Relaxed crystal structures

NaBiTe2 (R-3m), relaxed in HSEsol:
{"group": "R-3m", "cell": {"a": 4.417, "c": 22.554}, "sites": [["Na", "3a", 0, 0, 0], ["Bi", "3b", 0, 0, 0.5], ["Te", "6c", 0, 0, 0.2457]]}

NaTlTe2 (I4/mcm), relaxed in HSEsol:
{"group": "I4/mcm", "cell": {"a": 8.247, "c": 7.207}, "sites": [["Na", "4a", 0, 0, 0.25], ["Tl", "4b", 0, 0.5, 0.25], ["Te", "8h", 0.1899, 0.6899, 0]]}

NaIn3Te4 (I422), relaxed in HSEsol:
{"group": "I422", "cell": {"a": 8.281, "c": 7.149}, "sites": [["Na", "2a", 0, 0, 0], ["In", "2b", 0, 0, 0.5], ["In", "4c", 0, 0.5, 0], ["Te", "8j", 0.184, 0.684, 0.25]]}

NaTl3Te4 (I422), relaxed in HSEsol:
{"group": "I422", "cell": {"a": 8.319, "c": 7.255}, "sites": [["Na", "2a", 0, 0, 0], ["Tl", "2b", 0, 0, 0.5], ["Tl", "4c", 0, 0.5, 0], ["Te", "8j", 0.188, 0.688, 0.25]]}

NaAu3Te2 (P-3m1), relaxed in HSEsol:
{"group": "P-3m1", "cell": {"a": 5.769, "c": 6.267}, "sites": [["Na", "1b", 0, 0, 0.5], ["Au", "3e", 0.5, 0, 0], ["Te", "2d", "1/3", "2/3", 0.3262]]}

NaAg3Te2 (P-3m1), relaxed in HSEsol:
{"group": "P-3m1", "cell": {"a": 5.722, "c": 6.6}, "sites": [["Na", "1b", 0, 0, 0.5], ["Ag", "3e", 0.5, 0, 0], ["Te", "2d", "1/3", "2/3", 0.3162]]}

KAg3Te2 (P-3m1), relaxed in HSEsol:
{"group": "P-3m1", "cell": {"a": 5.869, "c": 6.809}, "sites": [["K", "1b", 0, 0, 0.5], ["Ag", "3e", 0.5, 0, 0], ["Te", "2d", "1/3", "2/3", 0.2995]]}

NaBiTe2 (I4/mcm), relaxed in HSEsol:
{"group": "I4/mcm", "cell": {"a": 8.224, "c": 7.697}, "sites": [["Na", "4a", 0, 0, 0.25], ["Bi", "4b", 0, 0.5, 0.25], ["Te", "8h", 0.1995, 0.6995, 0]]}

NaAuTe2 (P4/mbm), relaxed in HSEsol:
{"group": "P4/mbm", "cell": {"a": 7.793, "c": 3.891}, "sites": [["Na", "2a", 0, 0, 0], ["Au", "2d", 0, 0.5, 0], ["Te", "4h", 0.1619, 0.6619, 0.5]]}
